Relaxed structures: amorphous SiO2/HfO2 with an oxide layer of 50% Ge and 50% V

Each slab has the added oxide between SiO2 below and HfO2 above. Learned potentials melted, quenched and relaxed it. DFT then relaxed only its middle, for up to 12 steps.

A slab (Ge4Hf24O114Si24V4), relaxed in r2SCAN:
170
Lattice="10.5 0 0 0 10.5 0 0 0 30" pbc="T T F"
O 9.397 2.346 5.409
O 0.727 4.237 5.442
O 8.346 4.826 5.416
Si 9.644 3.925 5.811
O 1.41 1.772 5.879
O 10.32 10.194 5.9
O 6.551 6.678 6.022
O 3.377 3.662 6.086
Si 10.37 1.303 6.195
Si 1.814 3.294 6.289
O 2.364 9.515 6.404
Si 7.235 5.285 6.532
O 4.699 8.564 6.628
O 6.019 4.172 6.678
O 4.219 6.012 6.947
Si 0.819 9.331 6.855
Si 5.361 7.169 7.014
Si 4.443 4.417 7.07
O 0.429 7.787 7.183
O 9.6 4.135 7.398
Si 3.451 9.07 7.532
O 9.992 1.498 7.776
O 1.483 3.366 7.887
O 7.773 5.666 8.042
O 2.749 7.837 8.37
O 0.869 9.965 8.355
Si 0.24 4.218 8.516
Si 1.226 7.245 8.531
O 5.928 7.349 8.542
O 4.053 10.207 8.535
O 4.112 3.984 8.595
O 0.948 5.666 8.628
Si 10.428 0.563 9.03
Si 7.283 6.733 9.131
O 5.297 1.681 9.248
O 8.314 7.979 9.154
Si 5.125 0.147 9.652
Si 4.978 3.182 9.674
O 6.556 9.9 9.68
O 9.117 10.43 9.709
O 6.478 3.746 9.878
Si 8.016 9.314 10.029
O 10.289 4.025 10.053
O 0.83 7.7 10.075
O 0.686 1.419 10.171
O 6.995 6.097 10.598
O 4.088 3.358 11.002
O 4.497 10.492 11.125
Si 7.01 4.557 11.162
Si 9.823 4.726 11.447
O 9.377 6.282 11.359
O 1.319 9.804 11.439
Si 1.104 0.867 11.633
Si 1.142 8.224 11.575
O 8.167 8.781 11.551
O 8.414 3.994 11.726
O 2.515 1.43 12.157
O 2.559 7.664 12.173
Si 8.907 7.54 12.296
O 6.031 4.331 12.399
Si 3.954 0.726 12.457
Si 4.664 3.475 12.515
O 0.408 4.622 12.658
O 10.426 8.035 12.681
O 10.472 1.171 12.766
O 4.91 1.921 12.973
O 5.11 7.575 13.398
O 3.765 4.29 13.526
O 7.857 7.139 13.488
Ge 3.542 8.325 13.463
O 3.801 10.048 13.554
Si 0.325 1.343 14.342
Si 6.411 7.078 14.288
O 1.35 2.646 14.388
V 0.963 4.339 14.351
O 6.717 0.135 14.642
O 6.067 5.622 14.843
O 1.109 0.011 14.853
O 2.513 8.119 14.897
O 2.134 5.226 15.135
O 9.622 1.638 15.359
Hf 4.274 4.858 15.382
O 10.199 4.383 15.457
O 6.492 8.137 15.575
O 6.656 2.5 15.877
V 1.673 9.259 15.93
V 6.634 9.85 15.994
O 3.874 2.991 16.079
O 4.039 6.495 16.52
Hf 10 2.853 16.885
O 0.261 8.636 16.856
O 8.254 9.919 16.933
O 8.626 6.733 16.969
O 2.699 9.859 16.989
O 5.482 0.045 17.096
O 1.32 2.187 17.093
Ge 9.077 8.356 17.238
V 6.649 3.222 17.271
Ge 2.937 2.605 17.431
O 8.238 3.999 17.403
O 5.518 4.534 17.36
Hf 4.947 6.44 18.184
O 9.595 1.809 18.616
O 2.821 3.998 18.599
O 0.019 4.212 18.615
O 3.646 1.618 18.723
O 6.669 2.072 18.702
Hf 8.715 5.564 18.679
O 5.457 8.346 18.651
O 8.611 8.575 18.994
Hf 4.932 10.466 19.038
O 6.855 6.242 19.118
O 10.421 6.688 19.063
O 3.216 6.724 19.199
Hf 8.534 0.281 19.332
Hf 1.553 5.48 19.299
O 6.711 10.041 20.036
O 3.473 9.522 20.054
O 8.399 4.154 20.247
O 10.125 10.06 20.222
Hf 6.755 7.972 20.269
Hf 3.317 2.88 20.428
Hf 10.264 2.91 20.353
O 4.975 4.131 20.372
Hf 6.628 3.106 20.515
Hf 10.187 8.148 20.483
Ge 3.32 7.912 20.631
O 1.467 1.859 20.84
O 1.444 4.387 20.845
O 4.982 1.592 20.891
O 8.482 1.635 20.919
O 1.597 7.287 20.921
O 8.524 7.091 20.988
O 4.954 7.203 20.997
O 3.246 2.902 22.571
O 6.746 2.904 22.572
O 10.24 2.906 22.573
O 3.245 8.154 22.583
O 6.747 8.156 22.584
O 10.238 8.158 22.585
O 3.247 0.375 22.768
O 6.748 0.376 22.771
O 10.247 0.378 22.771
O 3.248 5.629 22.774
O 6.75 5.629 22.776
O 10.248 5.631 22.779
Hf 1.497 1.492 23.054
Hf 4.999 1.491 23.054
Hf 8.497 1.494 23.057
Hf 1.498 6.744 23.068
Hf 5 6.743 23.068
Hf 8.497 6.747 23.071
Hf 3.248 4.154 24.157
Hf 6.749 4.153 24.159
Hf 10.248 4.155 24.16
Hf 3.248 9.409 24.163
Hf 6.748 9.409 24.166
Hf 10.246 9.411 24.167
O 1.497 2.861 24.525
O 4.997 2.86 24.526
O 8.496 2.861 24.532
O 1.495 8.115 24.538
O 4.997 8.114 24.54
O 8.495 8.115 24.546
O 1.499 0.056 24.585
O 4.996 0.056 24.586
O 8.498 0.058 24.588
O 1.501 5.301 24.591
O 4.998 5.3 24.59
O 8.499 5.302 24.592

A slab (Ge4Hf24O114Si24V4), relaxed in r2SCAN:
170
Lattice="10.5 0 0 0 10.5 0 0 0 30" pbc="T T F"
O 6.332 1.3 5.43
O 9.19 0.723 5.45
O 3.861 0.31 5.593
O 1.359 10.039 5.676
O 3.289 8.157 5.857
O 3.444 5.372 6.009
Si 7.74 1.018 6.204
Si 2.856 9.693 6.239
Si 10.483 0.13 6.322
Si 4.929 1.329 6.284
O 4.402 2.863 6.364
Si 3.821 6.833 6.636
O 5.456 6.79 6.653
O 7.414 4.981 6.923
O 1.947 3.514 7.009
Si 3.469 4.04 6.959
O 8.003 7.577 7.019
O 7.447 10.14 6.986
O 0.426 1.409 7.192
O 7.867 2.301 7.191
O 9.841 3.925 7.157
O 9.927 9.384 7.195
Si 6.879 6.454 7.348
Si 0.567 2.962 7.583
Si 8.284 3.799 7.619
Si 8.409 9.022 7.624
O 5.157 0.792 7.817
O 3.045 9.826 7.869
O 3.082 6.84 8.114
O 3.98 4.497 8.464
O 5.314 8.679 8.637
Si 4.472 10.071 8.643
O 6.716 6.516 8.967
O 0.556 2.949 9.201
O 8.104 3.951 9.21
O 8.279 9.181 9.216
Si 3.427 5.802 9.302
O 9.662 6.828 9.744
Si 5.733 7.522 9.762
Si 9.208 8.215 10.15
O 4.329 0.121 10.153
O 4.501 6.578 10.239
O 6.415 2.199 10.318
O 2.207 5.397 10.256
Si 7.704 3.15 10.536
Si 0.06 2.767 10.719
O 9.02 2.274 10.9
O 6.5 8.118 11.071
Ge 5.235 1.223 11.151
O 0.184 4.206 11.447
O 9.796 9.068 11.359
O 0.96 1.679 11.531
O 7.409 4.278 11.667
Si 1.446 5.178 11.659
O 3.999 2.287 11.77
O 6.083 0.335 12.381
O 0.99 6.55 12.361
O 4.338 8.857 12.502
Ge 6.162 9.054 12.543
O 2.414 4.454 12.753
O 5.092 4.712 12.913
Si 9.44 9.306 12.934
Si 0.963 1 12.989
Ge 3.839 3.521 12.966
Si 6.695 4.644 13.04
O 7.876 9.154 13.104
O 2.187 10.439 13.068
O 10.056 0.265 13.32
Si 3.229 9.304 13.579
O 7.173 6.061 13.683
Si 0.98 7.221 13.827
O 10.234 8.242 13.868
O 1.161 2.149 14.149
O 7.008 3.421 14.105
O 2.377 8.01 14.061
O 5.981 8.334 14.384
O 3.697 2.775 14.557
O 4.023 10.01 14.863
O 0.736 6.072 14.967
Si 2.272 2.494 15.274
V 6.906 6.67 15.367
V 5.625 9.641 15.484
O 6.847 0.367 15.569
V 7.551 3.507 15.759
O 7.984 7.69 15.894
O 8.962 2.554 15.995
O 7.783 5.156 16.02
O 2.248 1.228 16.307
O 2.012 3.732 16.328
O 5.402 6.364 16.338
Ge 1.285 5.384 16.449
O 1.928 9.039 16.582
O 9.925 10.334 16.696
Hf 8.221 0.878 16.939
O 6.501 2.839 16.896
O 2.709 6.299 16.898
V 1.192 10.426 16.878
O 5.655 8.97 16.957
Si 4.226 6.212 17.489
O 0.083 5.029 17.634
O 4.388 4.707 18.124
O 7.785 10.059 18.503
O 8.351 2.051 18.617
O 4.323 7.428 18.569
O 1.277 10.36 18.601
O 0.884 2.473 18.721
O 7.858 4.606 18.722
O 7.883 7.511 18.744
O 4.406 2.282 18.845
Hf 2.694 3.416 18.816
O 0.765 7.764 18.76
O 4.353 9.923 18.924
Hf 6.059 3.699 19.033
Hf 9.666 3.753 18.985
Hf 9.482 8.706 19.049
Hf 6.095 8.784 19.113
Hf 2.679 8.793 19.167
O 2.042 4.984 19.702
O 9.718 10.354 20.236
Hf 4.401 0.907 20.331
Hf 7.942 0.981 20.319
Hf 0.918 1.122 20.323
Hf 7.71 6.144 20.307
Hf 0.872 6.408 20.345
O 6.053 5.081 20.37
O 9.697 5.177 20.378
O 6.225 10.362 20.471
O 6.316 2.383 20.619
O 2.589 10.36 20.594
O 2.639 2.419 20.661
O 9.684 2.42 20.744
O 2.467 7.685 20.748
O 6.359 7.724 20.747
O 9.594 7.707 20.748
O 0.919 1.259 22.407
O 4.416 1.26 22.409
O 7.918 1.259 22.408
O 0.92 6.51 22.412
O 4.417 6.509 22.412
O 7.915 6.511 22.412
O 0.917 3.781 22.6
O 4.417 3.782 22.605
O 7.918 3.782 22.603
O 0.917 9.031 22.603
O 4.42 9.034 22.601
O 7.916 9.031 22.606
Hf 2.667 2.663 22.893
Hf 6.167 2.664 22.893
Hf 9.667 2.663 22.892
Hf 2.668 7.914 22.896
Hf 6.166 7.912 22.898
Hf 9.667 7.913 22.897
Hf 0.918 5.247 23.99
Hf 4.417 5.247 23.994
Hf 7.918 5.247 23.991
Hf 0.918 10.498 23.989
Hf 4.419 10.498 23.99
Hf 7.918 10.497 23.991
O 2.666 1.287 24.365
O 6.168 1.282 24.36
O 9.667 1.283 24.361
O 2.665 4.096 24.419
O 6.168 4.092 24.422
O 9.668 4.094 24.42
O 2.667 6.538 24.368
O 6.164 6.533 24.368
O 9.668 6.534 24.366
O 2.669 9.348 24.418
O 6.167 9.341 24.427
O 9.668 9.344 24.423

A slab (Ge4Hf24O114Si24V4), relaxed in r2SCAN:
170
Lattice="10.5 0 0 0 10.5 0 0 0 30" pbc="T T F"
O 3.067 4.83 5.427
O 5.625 4.54 5.547
O 4.667 7.1 5.495
O 2.52 8.545 5.622
O 5.421 1.825 5.808
O 1.335 2.779 5.837
Si 4.436 5.567 5.941
O 4.965 9.688 5.94
O 0.708 10.421 5.88
O 0.04 7.7 5.957
O 9.241 5.176 6.068
Si 4.02 8.399 6.232
O 3.071 0.876 6.329
O 7.597 3.036 6.306
Si 1.106 8.886 6.34
Si 1.522 1.25 6.443
Si 5.995 3.208 6.412
Si 2.011 4.146 6.469
Si 4.64 0.647 6.574
Si 10.241 6.297 6.735
O 1.077 5.396 6.923
Si 8.636 4.002 7.037
O 4.352 5.691 7.562
O 9.753 3.099 7.778
O 2.792 3.655 7.822
O 5.402 3.393 7.936
O 3.855 8.33 7.861
O 1.115 1.322 7.988
O 1.316 8.785 7.966
O 5.012 0.699 8.158
O 7.817 4.798 8.193
O 9.558 6.74 8.155
Si 4.153 4.334 8.421
Si 10.461 2.067 8.796
Si 2.661 8.774 8.884
Si 8.626 5.834 9.123
O 5.999 9.095 9.546
Si 5.637 0.181 9.556
O 9.565 0.991 9.585
O 2.763 10.242 9.557
O 7.022 0.943 9.76
O 0.767 2.98 9.857
O 7.723 6.997 9.863
O 4.132 4.364 10.005
O 5.262 6.62 10.091
O 2.38 7.776 10.153
O 9.558 5.215 10.313
Si 6.381 7.748 10.358
Si 8.324 1.357 10.551
O 4.726 0.599 10.848
O 8.236 2.94 10.774
Si 4.983 5.322 10.986
Si 3.152 0.266 11.052
Si 1.387 2.924 11.339
O 2.327 1.605 11.504
O 6.247 4.502 11.546
Ge 9.297 4.061 11.588
O 2.073 4.357 11.617
Si 1.906 8.223 11.664
O 0.43 8.833 11.841
O 6.264 8.1 11.944
O 8.49 0.653 12.025
O 2.909 9.491 12.05
O 0.048 3.034 12.28
O 4.152 5.792 12.265
O 1.91 6.885 12.617
Si 2.635 5.436 12.663
O 8.513 4.752 12.995
Ge 6.873 4.171 13.148
Si 6.716 8.764 13.348
Si 7.607 0.987 13.414
O 8.29 8.534 13.438
Hf 9.981 9.516 13.434
O 6.427 10.384 13.407
O 6.961 2.449 13.477
O 0.622 0.819 13.947
O 2.787 4.651 14.08
O 5.904 4.967 14.324
O 8.735 0.627 14.532
O 5.873 8.188 14.634
V 4.259 4.99 15.055
O 0.115 8.79 15.064
V 10.41 1.17 15.415
O 3.773 6.508 15.697
O 0.095 2.751 15.789
O 4.23 10.241 15.903
Ge 5.554 9.034 16.123
O 4.344 3.955 16.252
O 1.022 0.277 16.508
O 6.962 9.981 16.528
O 8.624 4.56 16.597
O 2.882 1.877 16.84
O 9.152 7.329 16.905
V 2.955 0.123 17.001
O 8.756 1.362 17.109
Hf 0.283 8.72 17.085
O 2.394 8.853 17.097
O 6.108 1.906 17.448
O 2.119 4.89 17.363
O 5.059 7.987 17.441
Si 7.271 0.78 17.468
Hf 2.902 6.744 17.497
V 8.671 5.893 17.626
Hf 9.525 3.112 17.832
Ge 2.313 3.242 17.848
O 1.029 7.182 18.279
O 0.808 2.71 18.527
O 3.745 0.173 18.603
O 9.908 5.333 18.642
O 10.31 9.885 18.55
O 7.163 5.601 18.654
O 4.069 6.104 18.943
O 7.071 0.371 19.054
O 7.623 8.119 19.077
O 3.515 3.154 19.177
Hf 5.9 7.215 19.17
Hf 5.254 1.807 19.27
O 8.384 3.123 19.417
Hf 0.354 6.678 20.206
O 5.703 3.437 20.31
Hf 7.505 4.533 20.436
O 2.001 8.497 20.371
O 5.448 8.646 20.443
Hf 7.694 9.517 20.433
Hf 0.413 9.971 20.431
Hf 3.946 4.752 20.454
Hf 3.638 9.669 20.543
O 9.73 8.297 20.601
O 9.135 0.38 20.946
O 2.143 0.537 20.934
O 5.239 0.676 20.895
O 2.117 5.691 20.856
O 5.694 5.871 20.89
O 9.102 5.735 20.959
O 0.366 4.55 22.576
O 3.863 4.548 22.578
O 7.363 4.549 22.576
O 0.365 9.8 22.575
O 3.863 9.798 22.576
O 7.365 9.799 22.573
O 0.366 1.826 22.769
O 3.865 1.826 22.77
O 7.364 1.825 22.769
O 0.366 7.076 22.77
O 3.865 7.074 22.773
O 7.366 7.075 22.769
Hf 2.115 0.713 23.059
Hf 5.614 0.712 23.058
Hf 9.115 0.713 23.058
Hf 2.114 5.962 23.061
Hf 5.615 5.961 23.061
Hf 9.116 5.962 23.06
Hf 0.366 3.298 24.159
Hf 3.865 3.297 24.16
Hf 7.365 3.297 24.159
Hf 0.365 8.549 24.159
Hf 3.866 8.548 24.16
Hf 7.366 8.548 24.157
O 2.112 4.593 24.536
O 5.615 4.593 24.535
O 9.115 4.591 24.532
O 2.113 9.843 24.533
O 5.616 9.843 24.532
O 9.113 9.842 24.53
O 2.116 2.15 24.584
O 5.615 2.152 24.584
O 9.114 2.15 24.583
O 2.115 7.401 24.585
O 5.617 7.403 24.583
O 9.115 7.401 24.584

A slab (Ge4Hf24O114Si24V4), relaxed in r2SCAN:
170
Lattice="10.5 0 0 0 10.5 0 0 0 30" pbc="T T F"
O 4.816 9.271 5.438
O 5.303 1.534 5.565
O 7.318 10.379 5.649
O 2.946 6.941 5.662
O 1.127 8.597 5.752
O 5.71 4.229 5.865
Si 5.718 0.02 6.012
O 1.994 0.681 6.082
O 5.503 6.865 6.146
O 0.053 6.23 6.229
Si 4.252 7.87 6.154
Si 1.434 7.113 6.347
Si 5.011 2.874 6.447
O 3.381 3.003 6.412
O 7.854 5.862 6.364
O 9.991 10.393 6.356
O 0.699 2.908 6.522
O 8.59 2.023 6.639
Si 1.025 9.971 6.581
Si 8.499 0.38 6.662
Si 6.28 5.552 6.653
Si 2.096 2.129 6.838
Si 9.253 5.872 7.197
Si 9.8 2.844 7.369
O 5.594 0.103 7.635
O 3.852 8.416 7.621
O 9.397 4.352 7.735
O 5.571 2.79 7.991
O 1.685 7.072 7.967
O 1.512 9.627 8.111
O 8.112 10.235 8.105
O 6.005 5.307 8.254
O 2.183 1.842 8.442
O 9.069 6.907 8.46
Si 2.499 8.381 8.503
O 10.091 1.973 8.706
Si 6.66 10.375 8.817
Si 5.738 3.947 9.13
O 6.295 8.899 9.424
Si 0.981 2.038 9.543
O 6.636 0.927 9.993
O 1.096 3.529 10.14
O 7.008 3.539 10.108
Si 9.34 6.986 10.051
O 2.679 8.344 10.115
O 4.641 4.533 10.208
O 0.102 7.963 10.328
O 9.77 5.5 10.562
O 1.823 5.969 10.68
O 0.909 0.975 10.766
O 8.079 7.588 10.861
Si 6.587 8.232 10.864
Si 0.709 4.843 10.972
Si 1.538 7.532 10.956
O 5.579 6.994 11.157
Si 6.133 0.634 11.499
O 4.5 0.882 11.459
Si 5.049 5.481 11.51
Si 7.175 3.426 11.747
O 6.467 9.567 11.876
Si 0.676 0.654 12.346
O 6.764 1.912 12.282
O 6.205 4.613 12.293
O 8.631 3.687 12.363
O 0.738 4.505 12.555
O 3.858 5.625 12.57
O 1.408 7.755 12.553
O 10.322 9.807 12.647
V 3.655 1.261 12.942
O 2.179 0.347 12.957
O 3.289 2.863 13.116
O 0.003 1.838 13.171
Ge 10.049 3.509 13.364
Si 0.318 8.505 13.498
O 4.841 0.812 14.088
O 9.581 7.579 14.05
Hf 3.691 4.702 14.295
O 1.106 8.934 14.825
O 5.147 3.55 14.925
O 10.063 3.938 15.008
O 4.388 6.423 15.358
O 7.126 7.883 15.394
Ge 5.175 1.931 15.5
O 2.168 5.036 15.494
Ge 8.842 7.604 15.66
O 3.427 1.793 15.913
O 6.646 5.286 16.123
Ge 5.91 6.871 16.134
O 6.57 1.341 16.269
O 0.996 0.308 16.5
O 9.08 5.991 16.488
Hf 0.467 4.833 16.579
V 1.193 8.889 16.584
O 1.119 7.002 16.702
O 9.469 8.778 16.754
O 2.806 8.886 16.794
V 2.074 1.529 16.975
Hf 3.125 6.604 17.13
Si 7.852 5.007 17.163
O 1.286 3.037 17.337
O 8.484 3.535 17.257
O 5.14 7.662 17.521
Hf 7.724 1.753 17.957
O 3.235 4.907 18.008
O 2.842 1.052 18.342
O 7.198 10.054 18.427
O 9.554 0.836 18.54
O 7.318 5.614 18.524
O 0.703 9.044 18.529
O 6.05 2.548 18.582
O 0.37 5.076 18.64
Hf 9.053 9.293 18.92
O 2.691 7.318 18.956
Hf 5.463 9.224 19.11
Hf 2.189 3.88 19.414
O 8.96 7.446 19.716
O 3.553 9.485 19.685
V 1.902 8.611 19.764
O 1.222 2.214 20.127
O 8.072 2.288 20.116
O 3.824 2.846 20.181
O 6.092 7.915 20.265
Hf 3.139 0.934 20.415
Hf 7.014 6.127 20.4
Hf 10.364 6.077 20.373
O 5.239 0.546 20.485
Hf 9.875 1.422 20.468
Hf 5.983 2.599 20.48
O 5.706 4.656 20.796
O 9.014 10.115 20.78
O 1.56 4.947 20.92
O 1.099 7.691 20.873
O 1.557 10.217 20.895
O 8.707 5.082 20.953
O 3.387 0.996 22.555
O 6.883 0.993 22.556
O 10.387 0.992 22.561
O 3.389 6.246 22.562
O 6.884 6.242 22.565
O 10.384 6.242 22.565
O 3.381 3.719 22.757
O 6.883 3.718 22.756
O 10.387 3.715 22.756
O 3.383 8.97 22.76
O 6.885 8.965 22.755
O 10.384 8.966 22.752
Hf 1.634 4.831 23.049
Hf 8.636 4.832 23.047
Hf 1.633 10.082 23.042
Hf 5.136 10.08 23.043
Hf 8.634 10.081 23.042
Hf 5.133 4.832 23.05
Hf 3.384 2.243 24.142
Hf 6.882 2.245 24.14
Hf 10.385 2.246 24.143
Hf 3.384 7.496 24.147
Hf 6.885 7.494 24.147
Hf 10.385 7.498 24.144
O 1.642 0.95 24.515
O 5.136 0.95 24.514
O 8.627 0.953 24.512
O 1.64 6.203 24.519
O 5.135 6.199 24.524
O 8.636 6.202 24.52
O 1.632 3.39 24.575
O 5.13 3.39 24.571
O 8.636 3.392 24.567
O 1.63 8.643 24.569
O 5.136 8.64 24.568
O 8.635 8.643 24.568

A slab (Ge4Hf24O114Si24V4), relaxed in r2SCAN:
170
Lattice="10.5 0 0 0 10.5 0 0 0 30" pbc="T T F"
O 3.835 1.949 5.485
O 5.42 7.312 5.484
O 7.179 9.641 5.645
O 4.566 9.791 5.567
O 4.214 4.76 5.732
O 2.009 0.063 5.919
O 2.869 7.014 6.023
O 0.617 8.298 5.976
O 9.753 10.49 5.977
Si 3.579 0.453 6.128
O 0.619 5.64 6.111
Si 5.799 8.831 6.05
Si 4.319 6.324 6.227
O 7.817 1.751 6.334
Si 3.627 3.347 6.331
Si 8.202 0.136 6.457
O 2.006 3.444 6.509
Si 0.658 9.84 6.473
O 9.778 3.491 6.619
Si 1.352 7.005 6.571
Si 0.667 4.243 6.941
Si 8.435 2.931 7.319
O 5.976 8.555 7.643
O 3.978 0.544 7.706
O 4.425 3.103 7.727
O 7.401 4.099 7.842
O 4.625 6.351 7.83
O 0.725 9.852 8.082
O 8.092 10.269 8.052
O 1.272 7.04 8.205
O 0.771 4.534 8.54
Si 4.677 1.736 8.565
O 8.822 2.155 8.686
Si 5.634 7.336 8.656
O 6.238 1.427 8.889
Si 7.788 0.97 9.1
O 6.863 6.361 9.106
Si 7.094 4.789 9.284
Si 1.199 5.861 9.325
O 2.749 9.175 9.496
Si 1.245 9.753 9.558
O 2.635 5.616 10.042
O 4.928 7.827 9.987
O 4.073 1.793 10.095
O 5.758 4.297 10.081
O 1.278 0.713 10.241
O 8.333 4.534 10.304
O 0.226 8.842 10.431
O 0.128 6.128 10.5
Si 3.687 8.588 10.649
O 8.038 0.707 10.688
O 4.339 9.733 11.526
Si 5.386 4.678 11.635
Si 2.873 6.082 11.59
O 2.725 7.699 11.612
Si 4.09 1.964 11.722
Si 1.205 0.984 11.836
Si 8.174 4.455 11.922
O 4.407 5.902 11.979
Si 10.445 8.892 12.024
Ge 8.701 1.448 12.146
O 10.384 1.893 12.07
O 4.478 3.465 12.121
Si 0.203 5.998 12.12
O 2.59 1.65 12.287
O 6.769 5.145 12.347
O 8.892 9.29 12.256
O 7.915 2.948 12.409
O 1.684 5.427 12.484
O 9.47 5.099 12.638
O 0.93 10.06 12.607
O 5.198 1.226 12.698
O 0.11 7.473 12.748
Ge 5.031 10.048 13.084
O 6.513 9.242 13.44
Si 8.082 9.547 13.656
O 8.325 0.709 13.755
O 3.834 9.567 14.231
O 2.641 3.724 14.55
O 8.764 8.74 14.822
O 10.471 2.409 15.015
O 1.328 8.488 15.328
Ge 1.147 3.543 15.456
O 3.772 5.945 15.531
O 5.1 3.406 15.567
O 0.241 5.066 15.632
V 2.808 9.255 15.614
V 3.764 4.165 15.901
Hf 8.835 1.562 15.965
O 8.137 3.612 16.307
O 10.146 0.141 16.358
O 2.507 0.167 16.441
O 7.379 0.322 16.43
Hf 10.034 8.748 16.367
Ge 9.23 4.992 16.5
O 8.746 6.668 16.663
O 5.942 6.875 16.749
O 3.646 8.313 16.766
O 2.25 3.374 16.886
V 4.356 6.64 17.029
O 4.261 4.888 17.682
O 8.77 8.838 18.033
O 8.802 1.757 18.096
O 9.432 4.607 18.213
O 0.84 8.95 18.162
Hf 7.499 7.149 18.281
Hf 7.415 0.05 18.405
O 6.246 1.809 18.433
O 6.289 8.816 18.42
Hf 2.003 0.193 18.47
O 0.909 1.936 18.483
O 3.314 1.857 18.572
O 1.556 5.003 18.631
O 6.746 5.242 18.578
Hf 7.597 3.414 18.664
V 2.133 3.425 18.894
O 4.099 7.006 18.925
O 3.583 10.093 19.533
Hf 5.015 5.263 19.73
O 8.966 6.899 19.683
Hf 4.837 1.742 19.842
Hf 10.134 8.706 19.768
Hf 9.96 1.696 19.898
Hf 10.374 5.328 19.879
Hf 4.928 8.693 19.874
O 3.51 3.759 19.992
O 8.861 10.452 19.95
O 8.786 3.335 20.232
O 0.906 0.004 20.29
O 6.049 0.029 20.301
O 6.053 3.466 20.279
O 0.902 3.426 20.361
O 0.873 7.034 20.364
O 6.139 6.973 20.361
O 4.967 1.742 21.979
O 10.221 1.726 21.98
O 4.97 5.232 21.979
O 10.225 5.229 21.981
O 4.969 8.73 21.971
O 10.218 8.735 21.974
O 2.246 1.736 22.178
O 7.495 1.736 22.173
O 2.248 5.233 22.174
O 7.5 5.23 22.168
O 2.246 8.735 22.167
O 7.492 8.731 22.178
Hf 1.133 3.484 22.466
Hf 6.379 3.484 22.463
Hf 1.133 6.985 22.458
Hf 6.382 6.979 22.46
Hf 1.13 10.484 22.46
Hf 6.383 10.484 22.46
Hf 3.716 1.736 23.564
Hf 8.967 1.731 23.562
Hf 3.718 5.235 23.564
Hf 8.966 5.23 23.561
Hf 3.716 8.734 23.555
Hf 8.969 8.731 23.559
O 5.01 3.487 23.938
O 10.259 3.48 23.936
O 5.01 6.984 23.931
O 10.26 6.986 23.928
O 5.009 10.486 23.927
O 10.26 10.479 23.934
O 2.569 3.487 23.995
O 7.819 3.484 23.99
O 2.569 6.988 23.985
O 7.82 6.977 23.987
O 2.569 10.482 23.986
O 7.82 10.485 23.987
